Relaxed structures from a DFT study of the reaction MoO2Cl2 → MoO2Cl* + Cl* (dissociative adsorption) on bare Cu(111)

They can include metastable forms and reference structures, such as a clean host or a free molecule. Learned potentials proposed many of the starting structures, and made any amorphous part.

A slab (Cl2Cu64MoO2), relaxed in r2SCAN+rVV10 with the first 32 atoms held:
69
Lattice="10.07 0 0 -5.035 8.7209 0 0 0 25" pbc="T T F"
Cu 0 1.454 6
Cu 2.518 1.454 6
Cu 5.035 1.454 6
Cu 7.553 1.454 6
Cu -1.259 3.634 6
Cu 1.259 3.634 6
Cu 3.776 3.634 6
Cu 6.294 3.634 6
Cu -2.517 5.814 6
Cu 0 5.814 6
Cu 2.517 5.814 6
Cu 5.035 5.814 6
Cu -3.776 7.994 6
Cu -1.259 7.994 6
Cu 1.259 7.994 6
Cu 3.776 7.994 6
Cu 1.259 0.727 8.056
Cu 3.776 0.727 8.056
Cu 6.294 0.727 8.056
Cu 8.811 0.727 8.056
Cu 0 2.907 8.056
Cu 2.517 2.907 8.056
Cu 5.035 2.907 8.056
Cu 7.552 2.907 8.056
Cu -1.259 5.087 8.056
Cu 1.259 5.087 8.056
Cu 3.776 5.087 8.056
Cu 6.294 5.087 8.056
Cu -2.518 7.267 8.056
Cu 0 7.267 8.056
Cu 2.518 7.267 8.056
Cu 5.035 7.267 8.056
Cu 2.514 0.005 10.088
Cu 5.05 0.003 10.139
Cu 7.547 0.002 10.107
Cu -1.259 2.183 10.071
Cu 1.255 2.178 10.085
Cu 3.786 2.163 10.115
Cu 6.27 2.192 10.129
Cu -0.005 4.359 10.092
Cu 2.513 4.378 10.105
Cu 5.039 4.359 10.111
Cu 7.54 4.354 10.109
Cu -1.259 6.543 10.081
Cu 6.289 6.547 10.091
Cu 1.259 6.55 10.105
Cu 3.758 6.551 10.103
Cu 5.008 8.717 10.128
Cu 2.488 1.447 12.12
Cu 0 1.47 12.142
Cu 7.59 1.499 12.089
Cu -1.237 3.64 12.13
Cu 1.246 3.615 12.122
Cu 3.754 3.622 12.1
Cu -0.035 5.8 12.1
Cu 5.044 5.842 12.088
Cu -2.514 5.85 12.117
Cu -3.777 8.008 12.131
Cu -1.293 7.981 12.115
Cu 4.995 1.426 12.244
Cu 6.288 3.711 12.21
Cu 2.51 5.747 12.167
Cu 1.233 7.988 12.174
Cu 3.802 8.025 12.195
Cl 2.5 7.15 14.011
O 5.153 1.244 14.313
Mo 6.669 2.086 14.314
O 6.361 3.793 14.258
Cl 8.193 1.514 15.881

A slab (Cl2Cu64MoO2), relaxed in r2SCAN+rVV10 with the first 32 atoms held:
69
Lattice="10.07 0 0 -5.035 8.7209 0 0 0 25" pbc="T T F"
Cu 0 1.454 6
Cu 2.518 1.454 6
Cu 5.035 1.454 6
Cu 7.553 1.454 6
Cu -1.259 3.634 6
Cu 1.259 3.634 6
Cu 3.776 3.634 6
Cu 6.294 3.634 6
Cu -2.517 5.814 6
Cu 0 5.814 6
Cu 2.517 5.814 6
Cu 5.035 5.814 6
Cu -3.776 7.994 6
Cu -1.259 7.994 6
Cu 1.259 7.994 6
Cu 3.776 7.994 6
Cu 1.259 0.727 8.056
Cu 3.776 0.727 8.056
Cu 6.294 0.727 8.056
Cu 8.811 0.727 8.056
Cu 0 2.907 8.056
Cu 2.517 2.907 8.056
Cu 5.035 2.907 8.056
Cu 7.552 2.907 8.056
Cu -1.259 5.087 8.056
Cu 1.259 5.087 8.056
Cu 3.776 5.087 8.056
Cu 6.294 5.087 8.056
Cu -2.518 7.267 8.056
Cu 0 7.267 8.056
Cu 2.518 7.267 8.056
Cu 5.035 7.267 8.056
Cu 2.512 0.002 10.092
Cu 5.029 0.016 10.109
Cu 7.543 0.001 10.086
Cu 10.058 0 10.085
Cu -1.265 2.197 10.107
Cu 1.252 2.185 10.092
Cu 3.778 2.189 10.117
Cu 6.281 2.187 10.094
Cu -2.512 4.371 10.138
Cu -0.022 4.356 10.118
Cu 2.522 4.359 10.108
Cu 5.029 4.357 10.093
Cu -3.77 6.537 10.109
Cu -1.28 6.535 10.12
Cu 1.248 6.542 10.082
Cu 3.766 6.542 10.087
Cu 0.006 1.434 12.117
Cu 2.492 1.449 12.116
Cu 7.553 1.418 12.094
Cu 1.262 3.633 12.118
Cu 6.294 3.644 12.105
Cu 0.016 5.831 12.11
Cu 2.503 5.827 12.13
Cu 4.996 5.845 12.092
Cu -3.797 8.022 12.117
Cu -1.266 8.012 12.117
Cu 1.254 7.988 12.131
Cu 3.764 7.997 12.126
Cu 5.027 1.43 12.176
Cu -1.235 3.6 12.23
Cu 3.742 3.654 12.174
Cu -2.542 5.864 12.235
Cl 4.988 2.901 14.232
O -1.266 3.466 14.281
O -2.674 5.89 14.283
Mo 7.241 4.178 14.494
Cl 6.694 3.848 16.691

A slab (Cl2Cu64MoO2), relaxed in r2SCAN+rVV10 with the first 32 atoms held:
69
Lattice="10.07 0 0 -5.035 8.7209 0 0 0 25" pbc="T T F"
Cu 0 1.454 6
Cu 2.518 1.454 6
Cu 5.035 1.454 6
Cu 7.552 1.454 6
Cu -1.259 3.634 6
Cu 1.259 3.634 6
Cu 3.776 3.634 6
Cu 6.294 3.634 6
Cu -2.518 5.814 6
Cu 0 5.814 6
Cu 2.518 5.814 6
Cu 5.035 5.814 6
Cu -3.776 7.994 6
Cu -1.259 7.994 6
Cu 1.259 7.994 6
Cu 3.776 7.994 6
Cu 1.259 0.727 8.056
Cu 3.776 0.727 8.056
Cu 6.294 0.727 8.056
Cu 8.811 0.727 8.056
Cu 0 2.907 8.056
Cu 2.518 2.907 8.056
Cu 5.035 2.907 8.056
Cu 7.552 2.907 8.056
Cu -1.259 5.087 8.056
Cu 1.259 5.087 8.056
Cu 3.776 5.087 8.056
Cu 6.294 5.087 8.056
Cu -2.518 7.267 8.056
Cu 0 7.267 8.056
Cu 2.518 7.267 8.056
Cu 5.035 7.267 8.056
Cu 2.512 0.006 10.092
Cu 5.035 0.003 10.081
Cu 7.553 0.009 10.105
Cu 10.052 0.01 10.104
Cu 1.232 2.176 10.129
Cu 3.773 2.185 10.089
Cu 6.309 2.183 10.14
Cu 8.805 2.183 10.107
Cu 5.044 4.343 10.115
Cu -0.001 4.363 10.072
Cu 2.513 4.358 10.085
Cu 7.529 4.373 10.129
Cu -3.772 6.539 10.112
Cu -1.271 6.534 10.11
Cu 1.253 6.539 10.092
Cu 3.771 6.559 10.106
Cu 5.001 1.44 12.116
Cu 2.517 1.467 12.132
Cu 1.258 3.649 12.143
Cu 3.747 3.627 12.12
Cu -1.223 3.679 12.09
Cu 0.022 5.82 12.13
Cu 2.505 5.795 12.121
Cu 5.013 5.802 12.1
Cu -3.767 8.022 12.088
Cu -1.256 8.031 12.117
Cu 1.223 7.98 12.1
Cu 7.527 1.448 12.175
Cu 0.026 1.484 12.196
Cu 6.254 3.607 12.244
Cu -2.523 5.891 12.212
Cu 3.768 7.926 12.168
Cl 8.791 0.608 14.011
O 6.41 3.419 14.312
Mo -2.145 4.264 14.316
O -2.457 5.97 14.261
Cl -0.622 3.691 15.884

A slab (Cl2Cu64MoO2), relaxed in r2SCAN+rVV10 with the first 32 atoms held:
69
Lattice="10.07 0 0 -5.035 8.7209 0 0 0 25" pbc="T T F"
Cu 0 1.454 6
Cu 2.518 1.454 6
Cu 5.035 1.454 6
Cu 7.553 1.454 6
Cu -1.259 3.634 6
Cu 1.259 3.634 6
Cu 3.776 3.634 6
Cu 6.294 3.634 6
Cu -2.517 5.814 6
Cu 0 5.814 6
Cu 2.517 5.814 6
Cu 5.035 5.814 6
Cu -3.776 7.994 6
Cu -1.259 7.994 6
Cu 1.259 7.994 6
Cu 3.776 7.994 6
Cu 1.259 0.727 8.056
Cu 3.776 0.727 8.056
Cu 6.294 0.727 8.056
Cu 8.811 0.727 8.056
Cu 0 2.907 8.056
Cu 2.517 2.907 8.056
Cu 5.035 2.907 8.056
Cu 7.552 2.907 8.056
Cu -1.259 5.087 8.056
Cu 1.259 5.087 8.056
Cu 3.776 5.087 8.056
Cu 6.294 5.087 8.056
Cu -2.518 7.267 8.056
Cu 0 7.267 8.056
Cu 2.518 7.267 8.056
Cu 5.035 7.267 8.056
Cu 2.51 0 10.091
Cu 5.027 0 10.081
Cu 7.547 0.018 10.125
Cu 1.255 2.187 10.088
Cu 3.768 2.199 10.113
Cu 6.291 2.19 10.117
Cu 8.798 2.188 10.113
Cu 5.039 4.346 10.119
Cu -0.021 4.355 10.115
Cu 2.533 4.378 10.138
Cu 7.542 4.361 10.114
Cu -1.265 6.544 10.086
Cu 1.27 6.533 10.109
Cu 3.759 6.54 10.084
Cu 6.287 6.544 10.075
Cu 5.028 8.716 10.095
Cu 0.021 1.442 12.111
Cu 2.496 1.433 12.121
Cu 5.007 1.416 12.099
Cu 1.246 3.625 12.103
Cu -0.025 5.834 12.11
Cu -2.521 5.856 12.114
Cu 5.062 5.856 12.084
Cu -3.783 8.002 12.144
Cu -1.275 7.996 12.129
Cu 1.224 8.005 12.113
Cu 3.79 8.006 12.12
Cu 7.545 1.408 12.185
Cu 3.766 3.586 12.223
Cu -1.22 3.664 12.186
Cu 6.275 3.667 12.175
Cu 2.473 5.858 12.228
Cl 7.557 2.895 14.003
O 3.966 3.562 14.278
Mo 4.136 5.29 14.293
O 2.567 6.029 14.302
Cl 5.602 6.114 15.805

A slab (Cl2Cu64MoO2), relaxed in r2SCAN+rVV10 with the first 32 atoms held:
69
Lattice="10.07 0 0 -5.035 8.7209 0 0 0 25" pbc="T T F"
Cu 0 1.454 6
Cu 2.518 1.454 6
Cu 5.035 1.454 6
Cu 7.553 1.454 6
Cu -1.259 3.634 6
Cu 1.259 3.634 6
Cu 3.776 3.634 6
Cu 6.294 3.634 6
Cu -2.517 5.814 6
Cu 0 5.814 6
Cu 2.517 5.814 6
Cu 5.035 5.814 6
Cu -3.776 7.994 6
Cu -1.259 7.994 6
Cu 1.259 7.994 6
Cu 3.776 7.994 6
Cu 1.259 0.727 8.056
Cu 3.776 0.727 8.056
Cu 6.294 0.727 8.056
Cu 8.811 0.727 8.056
Cu 0 2.907 8.056
Cu 2.517 2.907 8.056
Cu 5.035 2.907 8.056
Cu 7.552 2.907 8.056
Cu -1.259 5.087 8.056
Cu 1.259 5.087 8.056
Cu 3.776 5.087 8.056
Cu 6.294 5.087 8.056
Cu -2.518 7.267 8.056
Cu 0 7.267 8.056
Cu 2.518 7.267 8.056
Cu 5.035 7.267 8.056
Cu 2.515 0 10.09
Cu 5.044 0.006 10.093
Cu -1.262 2.193 10.072
Cu 1.263 2.187 10.083
Cu 3.778 2.185 10.094
Cu 6.268 2.213 10.072
Cu -0.02 4.354 10.126
Cu 2.514 4.374 10.087
Cu 5.037 4.373 10.111
Cu -1.279 6.532 10.122
Cu 1.25 6.549 10.093
Cu 6.292 6.53 10.113
Cu 2.522 8.699 10.076
Cu 5.012 8.709 10.108
Cu 7.554 4.352 10.154
Cu 3.786 6.557 10.164
Cu 7.492 1.466 11.993
Cu 0.03 1.469 12.063
Cu 2.523 1.456 12.125
Cu 5.01 1.45 12.136
Cu 1.273 3.641 12.128
Cu 3.741 3.624 12.108
Cu 0.009 5.818 12.13
Cu 2.486 5.809 12.128
Cu -3.756 8.022 12.098
Cu -1.25 8.009 12.124
Cu 1.249 8.003 12.143
Cu -1.232 3.584 12.249
Cu 6.272 3.588 12.203
Cu -2.468 5.839 12.194
Cu 4.985 5.835 12.178
Cu 3.765 8.017 12.295
Cl 6.272 5.143 13.993
Mo 8.05 1.078 14.311
O 3.996 8.346 14.294
Cl -0.837 2.993 14.85
O 6.626 0.893 15.193

A slab (Cl2Cu64MoO2), relaxed in r2SCAN+rVV10 with the first 32 atoms held:
69
Lattice="10.07 0 0 -5.035 8.7209 0 0 0 25" pbc="T T F"
Cu 0 1.454 6
Cu 2.518 1.454 6
Cu 5.035 1.454 6
Cu 7.553 1.454 6
Cu -1.259 3.634 6
Cu 1.259 3.634 6
Cu 3.776 3.634 6
Cu 6.294 3.634 6
Cu -2.517 5.814 6
Cu 0 5.814 6
Cu 2.517 5.814 6
Cu 5.035 5.814 6
Cu -3.776 7.994 6
Cu -1.259 7.994 6
Cu 1.259 7.994 6
Cu 3.776 7.994 6
Cu 1.259 0.727 8.056
Cu 3.776 0.727 8.056
Cu 6.294 0.727 8.056
Cu 8.811 0.727 8.056
Cu 0 2.907 8.056
Cu 2.517 2.907 8.056
Cu 5.035 2.907 8.056
Cu 7.552 2.907 8.056
Cu -1.259 5.087 8.056
Cu 1.259 5.087 8.056
Cu 3.776 5.087 8.056
Cu 6.294 5.087 8.056
Cu -2.518 7.267 8.056
Cu 0 7.267 8.056
Cu 2.518 7.267 8.056
Cu 5.035 7.267 8.056
Cu 2.514 0.004 10.083
Cu 5.036 0.01 10.09
Cu 10.046 0.017 10.148
Cu -1.252 2.181 10.094
Cu 1.239 2.174 10.119
Cu 3.776 2.197 10.108
Cu 6.286 2.197 10.098
Cu -0.007 4.361 10.091
Cu 2.531 4.354 10.1
Cu 5.032 4.36 10.113
Cu 7.533 4.352 10.117
Cu -1.264 6.545 10.087
Cu 1.258 6.547 10.093
Cu 3.783 6.547 10.132
Cu 6.277 6.537 10.106
Cu 2.519 8.715 10.087
Cu 2.529 1.444 12.111
Cu 5.028 1.423 12.127
Cu 7.513 1.468 12.088
Cu -1.262 3.658 12.125
Cu 1.251 3.656 12.11
Cu -2.489 5.836 12.116
Cu -0.01 5.821 12.129
Cu 2.468 5.809 12.103
Cu -3.748 7.998 12.104
Cu -1.263 7.997 12.132
Cu 1.223 7.995 12.125
Cu 0.03 1.493 12.235
Cu 3.741 3.613 12.179
Cu 6.325 3.617 12.205
Cu 5.054 5.838 12.162
Cu 3.75 7.959 12.211
Cl 4.984 4.397 14.003
Mo 8.439 0.91 14.299
O -0.061 1.647 14.303
O 3.564 7.901 14.267
Cl 6.966 1.723 15.808

A slab (Cl2Cu64MoO2), relaxed in r2SCAN+rVV10 with the first 32 atoms held:
69
Lattice="10.07 0 0 -5.035 8.7209 0 0 0 25" pbc="T T F"
Cu 0 1.454 6
Cu 2.518 1.454 6
Cu 5.035 1.454 6
Cu 7.552 1.454 6
Cu -1.259 3.634 6
Cu 1.259 3.634 6
Cu 3.776 3.634 6
Cu 6.294 3.634 6
Cu -2.518 5.814 6
Cu 0 5.814 6
Cu 2.518 5.814 6
Cu 5.035 5.814 6
Cu -3.776 7.994 6
Cu -1.259 7.994 6
Cu 1.259 7.994 6
Cu 3.776 7.994 6
Cu 1.259 0.727 8.056
Cu 3.776 0.727 8.056
Cu 6.294 0.727 8.056
Cu 8.811 0.727 8.056
Cu 0 2.907 8.056
Cu 2.518 2.907 8.056
Cu 5.035 2.907 8.056
Cu 7.552 2.907 8.056
Cu -1.259 5.087 8.056
Cu 1.259 5.087 8.056
Cu 3.776 5.087 8.056
Cu 6.294 5.087 8.056
Cu -2.518 7.267 8.056
Cu 0 7.267 8.056
Cu 2.518 7.267 8.056
Cu 5.035 7.267 8.056
Cu 2.519 0.006 10.095
Cu 7.523 0.014 10.137
Cu 10.061 0.003 10.088
Cu 1.257 2.184 10.091
Cu 3.773 2.181 10.078
Cu 6.298 2.2 10.12
Cu 8.793 2.174 10.114
Cu -0.001 4.363 10.082
Cu 2.512 4.362 10.087
Cu 5.034 4.36 10.115
Cu 7.54 4.363 10.118
Cu -1.278 6.537 10.125
Cu 3.786 6.533 10.114
Cu 6.288 6.534 10.114
Cu 1.254 6.563 10.107
Cu 0.003 8.715 10.087
Cu 0.022 1.459 12.12
Cu 2.506 1.458 12.143
Cu 4.977 1.469 12.089
Cu -1.219 3.642 12.1
Cu 1.258 3.632 12.13
Cu 3.734 3.623 12.115
Cu 0.001 5.793 12.113
Cu 2.505 5.796 12.11
Cu -3.785 8.031 12.111
Cu -1.285 8.013 12.122
Cu 3.784 8 12.102
Cu 7.592 1.482 12.222
Cu 6.268 3.615 12.177
Cu -2.481 5.842 12.187
Cu 4.982 5.845 12.187
Cu 1.237 7.946 12.227
Cl 6.292 5.113 14.005
Mo 5.937 0.948 14.296
O 7.519 1.664 14.277
O 1.046 7.941 14.302
Cl 4.495 1.805 15.813
